Relaxed structures from a DFT study of an O vacancy near the interface of Al2O3 on Al0.25Ga0.75N(0001)

They can include metastable forms and reference structures, such as a clean host or a free molecule. Learned potentials proposed many of the starting structures, and made any amorphous part.

A periodic cell (Al142Ga112H8N150O157, charge +1, net moment 1 μB), relaxed in HSE06:
569
Lattice="11.037 11.47 0 -11.92 11.47 0 -0.3357 -0.4538 23.5157" pbc="T T T"
N -8.434 12.369 0.016
N 3.039 12.364 0.019
N 5.12 14.662 0.045
N 2.541 4.01 0.123
N -0.53 4.801 0.118
N -3.642 5.499 0.071
N 0.796 10.095 0.064
N -6.345 14.655 0.083
N 2.062 15.476 0.108
N -1.028 16.281 0.092
N 0.366 21.586 0.073
N 0.354 1.698 0.208
N 4.74 6.291 0.216
N -4.565 8.596 0.186
N -0.106 13.166 0.2
N -3.218 13.879 0.151
N 8.276 13.879 0.161
N 4.259 17.766 0.203
N 1.738 7.084 0.279
N -1.442 7.848 0.325
N 6.906 8.651 0.257
N -7.541 9.335 0.251
N 3.946 9.338 0.26
N -2.368 10.925 0.32
N 9.112 10.937 0.339
N -5.394 11.637 0.323
N 6.084 11.661 0.328
N 1.284 18.562 0.285
N -1.843 19.366 0.382
Al -6.765 12.915 0.741
Al 4.718 12.947 0.732
Ga -9.743 13.66 0.73
Ga 1.729 13.656 0.72
Ga 6.896 15.197 0.689
Ga -1.01 3.016 0.757
Ga 1.217 5.259 0.805
Ga -1.914 6.004 0.808
Ga -4.948 6.766 0.779
Al 3.474 7.591 0.848
Ga -8.912 10.637 0.762
Ga 2.557 10.632 0.759
Ga -0.528 11.343 0.804
Ga -1.456 14.484 0.757
Ga -4.627 15.032 0.792
Ga -7.604 15.94 0.792
Ga 3.861 15.944 0.762
Ga 0.771 16.736 0.79
Al 3.041 19.049 0.847
Ga -0.967 22.827 0.815
Ga 6.444 6.913 0.873
Ga 0.349 8.357 0.853
Ga -2.819 9.091 0.896
Ga 8.672 9.127 0.928
Al -5.823 9.833 0.86
Al 5.64 9.889 0.889
Al -3.643 12.165 0.885
Al 7.836 12.203 0.888
Ga -2.231 17.565 0.864
Ga -0.052 19.865 0.878
N -0.971 2.979 2.71
N 4.308 4.501 2.744
N -4.965 6.804 2.735
N 3.394 7.567 2.735
N -5.826 9.896 2.747
N -8.931 10.678 2.724
N 2.541 10.676 2.721
N -0.54 11.377 2.747
N -6.756 12.87 2.683
N 4.717 12.876 2.677
N -9.771 13.648 2.705
N 1.7 13.647 2.696
N -1.416 14.448 2.704
N -4.528 15.202 2.719
N 6.945 15.204 2.689
N 3.858 15.969 2.723
N 0.779 16.781 2.746
N 2.949 19.037 2.734
N 1.233 5.31 2.759
N -1.875 6.02 2.763
N 6.512 6.815 2.779
N 0.386 8.313 2.793
N -2.762 9.095 2.812
N 8.719 9.108 2.842
N 5.643 9.911 2.772
N 10.944 11.382 2.759
N -3.686 12.16 2.759
N 7.79 12.163 2.768
N -2.316 17.499 2.781
N -0.045 19.792 2.816
Ga -7.618 9.371 3.35
Al -5.426 11.652 3.344
Al -8.488 12.406 3.345
Al 2.991 12.409 3.337
Ga -6.311 14.664 3.348
Ga 5.185 14.675 3.321
Ga 2.098 15.452 3.341
Ga 0.357 1.709 3.36
Ga 2.533 3.983 3.354
Ga -0.538 4.755 3.383
Ga -3.656 5.509 3.358
Ga 4.725 6.289 3.383
Al 1.672 7.051 3.377
Ga -1.418 7.81 3.383
Ga -4.533 8.581 3.405
Ga 6.949 8.62 3.436
Ga 3.853 9.378 3.36
Ga 0.8 10.121 3.398
Ga -2.32 10.888 3.394
Ga 9.159 10.913 3.407
Al 6.051 11.674 3.353
Ga -0.08 13.169 3.354
Ga -3.176 13.935 3.378
Ga 8.283 13.958 3.357
Ga -0.969 16.214 3.395
Ga -4.094 16.987 3.376
Ga 4.304 17.759 3.351
Al 1.237 18.52 3.38
Ga -1.849 19.311 3.407
Ga 0.366 21.604 3.411
N -5.402 11.652 5.242
N 0.308 1.729 5.316
N -2.701 2.484 5.316
N 2.539 3.982 5.302
N -0.555 4.713 5.341
N -3.672 5.549 5.311
N -6.688 6.318 5.308
N 4.788 6.321 5.325
N 1.661 7.041 5.275
N -1.448 7.842 5.332
N -7.643 9.391 5.299
N 3.832 9.392 5.307
N 0.819 10.132 5.342
N -2.31 10.842 5.344
N 6.075 11.659 5.25
N -8.52 12.373 5.259
N 2.957 12.373 5.254
N -0.135 13.196 5.309
N -3.14 13.949 5.321
N -6.28 14.689 5.291
N 5.197 14.691 5.278
N 2.095 15.452 5.293
N -0.998 16.181 5.343
N -4.113 17.02 5.316
N 1.22 18.507 5.276
N -1.888 19.315 5.346
N -4.494 8.565 5.354
N 6.983 8.573 5.373
N -10.657 10.135 5.351
N 9.169 10.849 5.356
Al -0.98 2.965 5.949
Ga -4.07 3.74 5.919
Ga 4.31 4.511 5.903
Ga -1.879 6.03 5.923
Al -4.952 6.809 5.91
Al 6.525 6.815 5.921
Ga -8.05 7.585 5.916
Ga 3.419 7.591 5.927
Ga 0.342 8.332 5.939
Al -2.748 9.087 5.932
Al 8.733 9.098 5.944
Ga -5.85 9.869 5.914
Ga 5.623 9.882 5.925
Al -8.929 10.636 5.928
Al 2.544 10.639 5.928
Ga -3.638 12.147 5.931
Ga 7.839 12.161 5.934
Ga -6.748 12.898 5.907
Ga 4.727 12.908 5.905
Ga 1.651 13.667 5.944
Ga -4.508 15.208 5.926
Ga 3.873 15.981 5.89
Ga -2.316 17.503 5.931
Ga -0.091 19.804 5.943
Ga -0.092 -0.072 5.97
Ga 2.091 2.198 5.95
Ga 1.216 5.26 5.955
Ga -0.535 11.392 5.963
Al -1.416 14.43 5.953
Ga 0.781 16.728 5.955
N 4.267 4.5 7.836
N -4.946 6.809 7.797
N 6.532 6.812 7.802
N -2.726 9.102 7.827
N 8.752 9.105 7.835
N -8.912 10.609 7.825
N 2.564 10.612 7.827
N 3.827 15.969 7.829
N -0.059 -0.046 7.924
N 2.056 2.232 7.924
N -0.982 2.91 7.859
N -4.044 3.704 7.87
N 1.249 5.231 7.928
N -1.862 6.016 7.864
N -8.045 7.624 7.866
N 3.429 7.627 7.874
N 0.347 8.319 7.886
N -5.893 9.878 7.859
N 5.582 9.882 7.868
N -0.5 11.422 7.919
N -3.635 12.178 7.884
N 7.841 12.181 7.889
N -6.76 12.917 7.853
N 4.716 12.92 7.855
N 1.616 13.701 7.919
N -1.419 14.378 7.857
N -4.482 15.175 7.87
N 0.81 16.699 7.925
N -2.302 17.486 7.865
N -0.092 19.789 7.887
Ga -6.72 6.3 8.414
Ga 4.756 6.304 8.418
Ga -4.517 8.619 8.438
Ga 6.96 8.625 8.444
Ga -6.295 14.708 8.437
Ga 5.184 14.71 8.442
Al 0.327 1.694 8.544
Al -2.732 2.455 8.463
Al 2.568 3.974 8.481
Ga -0.574 4.722 8.507
Ga -3.639 5.526 8.469
Ga 1.676 7.056 8.512
Ga -1.422 7.796 8.506
Al -7.621 9.38 8.466
Al 3.854 9.384 8.474
Ga -10.67 10.099 8.536
Ga 0.808 10.097 8.539
Ga -2.283 10.887 8.502
Ga 9.194 10.893 8.506
Ga -5.418 11.662 8.5
Ga 6.058 11.669 8.507
Ga -8.527 12.393 8.506
Ga 2.953 12.396 8.512
Al -0.109 13.16 8.542
Al -3.169 13.921 8.456
Al 2.132 15.441 8.478
Ga -1.011 16.192 8.505
Ga -4.079 16.999 8.468
Ga 1.24 18.527 8.506
Ga -1.861 19.269 8.506
N -2.702 2.474 10.345
N -6.707 6.277 10.334
N 4.769 6.281 10.334
N -3.138 13.944 10.334
N 2.651 3.981 10.39
N -3.666 5.537 10.417
N -4.538 8.698 10.371
N 6.939 8.701 10.375
N -7.622 9.413 10.361
N 3.854 9.416 10.368
N -2.261 10.885 10.449
N -6.317 14.741 10.367
N 5.164 14.741 10.378
N 2.215 15.449 10.386
N -4.108 17.01 10.412
N -1.856 19.233 10.45
N 0.301 1.683 10.493
N -0.603 4.701 10.478
N 1.694 7.028 10.484
N -1.416 7.761 10.453
N -10.629 10.045 10.499
N 0.852 10.044 10.503
N 9.215 10.887 10.45
N -5.454 11.674 10.46
N 6.021 11.679 10.467
N -8.554 12.361 10.471
N 2.928 12.363 10.481
N -0.133 13.151 10.49
N -1.039 16.171 10.472
N 1.256 18.5 10.476
Ga -4.074 3.718 10.923
Ga 1.233 5.2 10.894
Ga -4.513 15.188 10.9
Ga 0.8 16.671 10.883
Al -1.022 2.934 11.044
Al 4.384 4.563 10.978
Ga -4.973 6.866 10.958
Ga 6.504 6.868 10.958
Ga -7.979 7.597 10.969
Ga 3.496 7.6 10.971
Ga -2.73 9.108 11.001
Ga 8.749 9.11 10.999
Al -5.882 9.906 10.984
Al 5.594 9.911 10.991
Ga -3.634 12.164 11.048
Ga -6.795 12.979 11.009
Ga 4.684 12.985 11.03
Al -1.455 14.403 11.032
Al 3.944 16.031 10.987
Ga 2.082 2.228 11.056
Ga 0.34 8.256 11.146
Al -8.925 10.599 11.101
Al 2.555 10.603 11.112
Ga 7.842 12.163 11.06
Ga 1.647 13.701 11.067
Ga -0.098 19.726 11.141
Ga -1.94 6.012 11.172
Ga -11.978 11.287 11.183
Ga -0.498 11.287 11.186
Ga -2.378 17.483 11.161
H -3.589 12.211 12.589
H 7.882 12.192 12.6
O 1.155 4.983 12.724
O -4.87 7.346 12.722
O 6.604 7.348 12.721
O -6.143 9.899 12.723
O 5.332 9.91 12.731
O -4.585 14.824 12.724
O -7.175 16.23 12.741
O 0.739 16.457 12.709
O -7.592 7.474 12.77
O 3.882 7.481 12.772
O -2.402 8.957 12.823
O -7.182 13.472 12.823
O 6.897 14.834 12.756
O 4.3 16.222 12.754
O -2.844 20.428 12.819
O -1.072 2.975 12.871
O -8.887 10.778 12.894
O 2.594 10.784 12.909
O 4.303 13.482 12.852
O -1.503 14.436 12.854
O 1.869 2.412 12.979
O -2.47 6.111 13.008
O 0.24 7.869 13.048
O -0.237 10.722 12.993
O 1.443 13.895 12.989
O -2.909 17.586 12.991
O -0.195 19.338 13.04
O -0.68 22.193 12.989
Al -3.756 19.115 13.549
Al -3.314 7.645 13.556
Al -6.23 14.835 13.593
Al 5.255 14.844 13.633
Al 0.515 3.551 13.665
Al -6.147 8.288 13.691
Al 5.327 8.296 13.691
Al -3.16 14.291 13.713
Al 0.076 15.035 13.659
Al -2.719 2.845 13.755
Al 4.002 6.039 13.79
Al 0.84 6.367 13.786
Al -7.317 10.722 13.823
Al 4.167 10.739 13.842
Al 3.564 17.504 13.794
Al 0.413 17.837 13.773
Al -0.895 9.186 13.946
Al -1.339 20.653 13.941
Al -8.595 13.598 13.952
Al 2.889 13.622 13.986
Al -10.337 11.141 14.184
Al 1.151 11.139 14.189
O -0.363 5.363 14.609
O 2.418 6.164 14.649
O -3.211 12.736 14.62
O 8.26 12.745 14.631
O -0.788 16.799 14.567
O 1.981 17.633 14.645
O 6.977 8.56 14.747
Al -2.144 5.703 14.795
O -4.503 8.556 14.754
O -6.366 11.852 14.802
O 5.119 11.863 14.828
O -7.788 14.973 14.799
Al -2.569 17.165 14.763
O -6.366 6.775 14.913
O 5.112 6.777 14.909
O -7.231 9.297 14.86
O 4.252 9.304 14.869
O 3.717 14.985 14.852
O -1.883 7.598 14.992
O -8.808 12.13 14.973
O 2.679 12.142 14.994
O -5.225 14.35 15.039
O -2.902 15.419 14.995
O -2.299 19.065 14.969
O 0.453 0.789 15.075
O -2.447 3.953 15.056
O 0.758 9.636 15.128
O -1.987 10.187 15.118
O 9.489 10.188 15.114
O 0.02 12.258 15.07
O 6.261 14.374 15.092
O 0.314 21.106 15.117
Al -1.732 11.907 15.254
Al 9.735 11.91 15.265
O 0.84 3.349 15.401
Al -4.864 12.537 15.417
Al 6.617 12.549 15.447
O 0.413 14.808 15.396
O -3.95 5.847 15.541
O -4.382 17.32 15.513
Al -3.459 9.534 15.836
Al 8.017 9.538 15.833
Al -4.961 7.235 16.008
Al 6.524 7.234 15.994
Al -4.414 15.589 16.107
Al -3.971 4.134 16.188
Al -0.119 4.741 16.334
Al -7.394 12.204 16.332
Al -0.529 16.197 16.302
Al 2.36 6.343 16.418
O -4.202 11.001 16.398
O 7.288 11.001 16.414
Al 4.089 12.213 16.364
Al 1.928 17.813 16.414
Al -7.443 9.021 16.548
Al -7.615 15.306 16.522
Al 0.549 1.931 16.555
Al 4.042 9.019 16.557
Al 0.123 13.389 16.558
Al 3.916 15.317 16.594
O -8.957 8.093 16.732
O 2.526 8.091 16.739
O -1.159 1.281 16.787
O -1.727 5.69 16.833
Al 0.997 9.1 16.778
O -1.59 12.74 16.779
O -2.147 17.147 16.757
O 0.308 17.608 16.844
Al 0.556 20.571 16.765
O 0.75 6.133 16.884
Al -1.83 7.471 16.911
Al -2.255 18.937 16.876
O -3.487 8.173 16.984
O -5.766 12.796 17.017
O -3.914 19.632 16.962
O 5.723 12.789 17.05
O -8.115 13.714 17.096
O 3.382 13.722 17.145
O -6.022 15.859 17.106
O -6.167 7.941 17.224
O 5.325 7.936 17.222
O 5.491 15.879 17.238
O 3.266 5.092 17.28
O -0.664 8.77 17.309
O 3.967 10.647 17.309
O -7.527 10.652 17.292
O 2.823 16.569 17.295
O -1.109 20.246 17.292
O -0.199 3.409 17.561
O -0.642 14.888 17.553
O -3.417 15.149 17.592
O -2.982 3.698 17.674
Al -4.76 11.745 17.916
Al 6.732 11.732 17.941
Al -2.31 13.836 17.933
Al -1.865 2.378 17.96
O -10.398 12.806 18.01
O 1.07 12.797 18.014
O -9.919 9.802 18.359
O 1.575 9.796 18.369
Al -2.806 16.703 18.44
Al -2.4 5.242 18.564
O -3.439 12.566 18.639
O 8.052 12.563 18.656
Al -8.718 13.676 18.752
Al 2.821 13.698 18.823
O -2.192 18.534 18.811
O -1.749 7.12 18.875
Al -6.423 7.582 18.945
Al 5.089 7.579 18.946
Al -6.092 15.997 18.873
Al -1.199 9.199 18.983
Al -1.636 20.698 18.954
O -5.583 10.699 19.079
O 5.915 10.679 19.104
Al -10.401 11.377 19.108
Al 1.081 11.375 19.107
Al 5.441 16.015 19.057
O 2.104 3.589 19.222
Al 2.93 5.212 19.245
O -2.796 10.016 19.229
O 8.687 10.002 19.247
Al -7.403 10.562 19.207
Al 4.092 10.56 19.222
O -0.634 10.917 19.191
O 1.652 15.054 19.242
Al 2.473 16.688 19.244
O -1.08 22.406 19.173
Al 0.27 3.368 19.345
O 4.663 5.904 19.278
O -7.751 8.726 19.268
O 3.756 8.717 19.281
Al -0.178 14.821 19.338
O -4.449 16.586 19.349
O 4.196 17.389 19.306
O 1.693 6.552 19.376
O 1.22 18.025 19.351
O -0.926 2.064 19.496
O -0.84 4.842 19.51
Al 1.953 8.359 19.535
O -8.529 11.994 19.47
O 2.96 11.987 19.478
O -1.383 13.527 19.474
O -7.135 14.668 19.478
O 4.335 14.665 19.539
O -1.328 16.289 19.52
Al 1.484 19.83 19.523
O -3.955 5.117 19.579
Al -2.083 11.852 19.56
Al 9.399 11.862 19.584
Al -0.182 6.572 19.7
Al -4.378 9.6 19.723
Al -0.648 18.044 19.698
O -4.999 8.012 19.812
O 6.518 7.973 19.819
Al 7.112 9.573 19.76
O -0.348 19.898 19.941
O 0.126 8.425 19.964
O -10.344 11.118 21.02
O 1.141 11.119 21.022
Al -4.34 16.512 21.122
O 0.556 3.541 21.227
O 3.099 5.02 21.178
O -7.509 10.525 21.188
O 3.983 10.527 21.198
O -5.257 13.394 21.214
O 6.26 13.477 21.236
O 0.061 14.997 21.225
O 2.585 16.513 21.175
O -9.455 8.58 21.344
O -2.652 12 21.292
O 8.833 11.983 21.305
Al -6.707 14.315 21.325
O 2.053 8.583 21.354
O -8.493 13.675 21.433
O 2.945 13.673 21.43
Al 4.769 14.33 21.421
O 5.339 16.152 21.425
O -2.551 3.765 21.484
Al -3.899 5.042 21.515
O -0.668 6.288 21.464
O 7.233 9.63 21.528
O -4.256 9.672 21.496
Al -8.741 11.843 21.541
Al 2.738 11.842 21.545
O -3.081 15.23 21.454
O -6.068 16.09 21.472
O -1.084 17.763 21.464
O -3.472 6.842 21.609
O 4.83 7.541 21.621
O -6.672 7.558 21.602
O -1.462 9.193 21.622
Al 0.475 9.512 21.626
Al 0.009 20.978 21.635
Al -0.892 4.466 21.714
Al 1.77 15.027 21.73
Al -1.389 15.954 21.659
O -1.899 20.636 21.661
Al 2.253 3.557 21.751
Al 6.651 7.922 21.805
Al -4.869 7.989 21.754
Al -3.642 13.488 21.755
Al 7.878 13.506 21.781
Al 4.012 17.282 21.849
Al 4.527 5.79 21.851
Al -7.829 8.917 21.895
Al 3.68 8.914 21.902
N -3.964 18.096 21.853
Al -1.861 7.457 22.013
Al -2.741 10.387 22.013
Al 8.743 10.369 22.033
Al -2.335 18.874 22.054
H 0.01 1.219 22.704
H -0.447 12.692 22.697
H 1.367 6.658 22.776
H -5.707 11.167 22.814
H 5.776 11.175 22.82
H 0.908 18.143 22.782
